Relaxed structures from a DFT study of these cases:
- Sb in place of one Co atom in the top plane of the ferromagnetic Co(0001) surface
- Sb in place of one Co atom 1.9 Å below the ferromagnetic Co(0001) surface
- Sb in place of one Co atom 4.0 Å below the ferromagnetic Co(0001) surface

They can include metastable forms, forms that only their symmetry keeps from distorting, and reference structures, such as a clean host or a free molecule. Many lattices were held, and may come from another functional. Learned potentials proposed many of the starting structures, and made any amorphous part.

A slab (53 Co and 1 Sb atoms, net moment 83.4 μB), relaxed in rev-vdW-DF2 with the first 18 atoms held:
54
Lattice="7.4199 0 0 -3.7099 6.4258 0 0 0 23.5" pbc="T T F"
Co 0 1.428 5.5
Co 2.473 1.428 5.5
Co 4.947 1.428 5.5
Co -1.237 3.57 5.5
Co 1.237 3.57 5.5
Co 3.71 3.57 5.5
Co -2.473 5.712 5.5
Co 0 5.712 5.5
Co 2.473 5.712 5.5
Co 1.237 0.714 7.497
Co 3.71 0.714 7.497
Co 6.183 0.714 7.497
Co 0 2.856 7.497
Co 2.473 2.856 7.497
Co 4.947 2.856 7.497
Co -1.237 4.998 7.497
Co 1.237 4.998 7.497
Co 3.71 4.998 7.497
Co 0.001 1.428 9.516
Co 2.474 1.426 9.515
Co 4.946 1.428 9.516
Co -1.236 3.569 9.516
Co 1.235 3.571 9.515
Co 3.712 3.571 9.514
Co -2.473 5.712 9.515
Co 0.001 5.712 9.516
Co 2.473 5.71 9.516
Co 1.234 0.709 11.503
Co 3.713 0.71 11.503
Co 6.184 0.713 11.491
Co -0.004 2.855 11.503
Co 2.474 2.855 11.486
Co 4.952 2.855 11.503
Co -1.236 4.997 11.482
Co 1.235 5.002 11.503
Co 3.712 5.002 11.503
Co -0.002 1.425 13.508
Co 2.474 1.431 13.507
Co 4.95 1.425 13.508
Co -1.236 3.581 13.514
Co 1.241 3.567 13.507
Co 3.707 3.567 13.507
Co -2.462 5.705 13.513
Co -0.01 5.705 13.514
Co 2.474 5.714 13.508
Co 6.184 0.713 15.455
Co 1.21 0.763 15.461
Co 3.739 0.764 15.461
Co 0.032 2.804 15.462
Co 4.917 2.804 15.461
Co 2.475 2.854 15.451
Co 1.297 4.995 15.462
Co 3.653 4.995 15.461
Sb -1.234 4.995 16.15

A slab (53 Co and 1 Sb atoms, net moment 82.8 μB), relaxed in rev-vdW-DF2 with the first 18 atoms held:
54
Lattice="7.4199 0 0 -3.7099 6.4258 0 0 0 23.5" pbc="T T F"
Co 0 1.428 5.5
Co 2.473 1.428 5.5
Co 4.947 1.428 5.5
Co -1.237 3.57 5.5
Co 1.237 3.57 5.5
Co 3.71 3.57 5.5
Co -2.473 5.712 5.5
Co 0 5.712 5.5
Co 2.473 5.712 5.5
Co 1.237 0.714 7.497
Co 3.71 0.714 7.497
Co 6.183 0.714 7.497
Co 0 2.856 7.497
Co 2.473 2.856 7.497
Co 4.947 2.856 7.497
Co -1.237 4.998 7.497
Co 1.237 4.998 7.497
Co 3.71 4.998 7.497
Co 0 1.428 9.508
Co 2.481 1.431 9.512
Co 4.939 1.431 9.512
Co -1.243 3.575 9.512
Co 1.243 3.575 9.512
Co 3.71 3.57 9.536
Co -2.472 5.704 9.512
Co 0 5.712 9.519
Co 2.472 5.704 9.512
Co 1.269 0.696 11.438
Co 6.151 0.696 11.438
Co 0 2.893 11.438
Co 3.71 0.712 11.508
Co 2.473 2.855 11.519
Co 4.947 2.855 11.519
Co -1.235 4.999 11.508
Co 1.235 4.999 11.508
Co 3.71 4.999 11.519
Sb 0 1.427 13.565
Co 2.544 1.425 13.568
Co 4.876 1.425 13.568
Co -1.269 3.632 13.568
Co 1.269 3.632 13.568
Co 3.71 3.57 13.552
Co -2.435 5.652 13.568
Co 0 5.712 13.56
Co 2.436 5.652 13.568
Co 3.71 0.705 15.543
Co 2.479 2.859 15.512
Co 4.941 2.859 15.512
Co -1.229 5.002 15.543
Co 1.23 5.002 15.543
Co 3.71 4.992 15.512
Co 1.294 0.68 15.651
Co 6.126 0.68 15.651
Co 0 2.922 15.651

A slab (53 Co and 1 Sb atoms, net moment 82.6 μB), relaxed in rev-vdW-DF2 with the first 18 atoms held:
54
Lattice="7.4199 0 0 -3.7099 6.4258 0 0 0 23.5" pbc="T T F"
Co 0 1.428 5.5
Co 2.473 1.428 5.5
Co 4.947 1.428 5.5
Co -1.237 3.57 5.5
Co 1.237 3.57 5.5
Co 3.71 3.57 5.5
Co -2.473 5.712 5.5
Co 0 5.712 5.5
Co 2.473 5.712 5.5
Co 1.237 0.714 7.497
Co 3.71 0.714 7.497
Co 6.183 0.714 7.497
Co 0 2.856 7.497
Co 2.473 2.856 7.497
Co 4.947 2.856 7.497
Co -1.237 4.998 7.497
Co 1.237 4.998 7.497
Co 3.71 4.998 7.497
Co -1.237 3.528 9.445
Co -2.51 5.733 9.445
Co 0.036 5.733 9.445
Co -0.002 1.427 9.53
Co 2.473 1.432 9.536
Co 4.948 1.427 9.53
Co 1.24 3.568 9.536
Co 3.706 3.568 9.536
Co 2.473 5.714 9.53
Co 6.183 0.714 11.54
Co 1.2 0.777 11.544
Co 3.746 0.777 11.544
Co 0.036 2.793 11.544
Co 4.91 2.793 11.544
Co 2.473 2.856 11.536
Sb -1.237 4.998 11.546
Co 1.309 4.998 11.544
Co 3.637 4.998 11.544
Co -0.004 1.426 13.602
Co 2.473 1.427 13.59
Co 4.95 1.426 13.602
Co 1.235 3.571 13.59
Co 3.711 3.57 13.59
Co 2.473 5.716 13.602
Co -1.237 3.533 13.681
Co -2.506 5.73 13.681
Co 0.032 5.73 13.681
Co 2.473 2.856 15.523
Co 1.235 0.724 15.566
Co 3.712 0.725 15.566
Co 6.183 0.714 15.559
Co 0.008 2.849 15.566
Co 4.938 2.849 15.566
Co -1.237 4.998 15.589
Co 1.247 4.994 15.566
Co 3.7 4.994 15.566
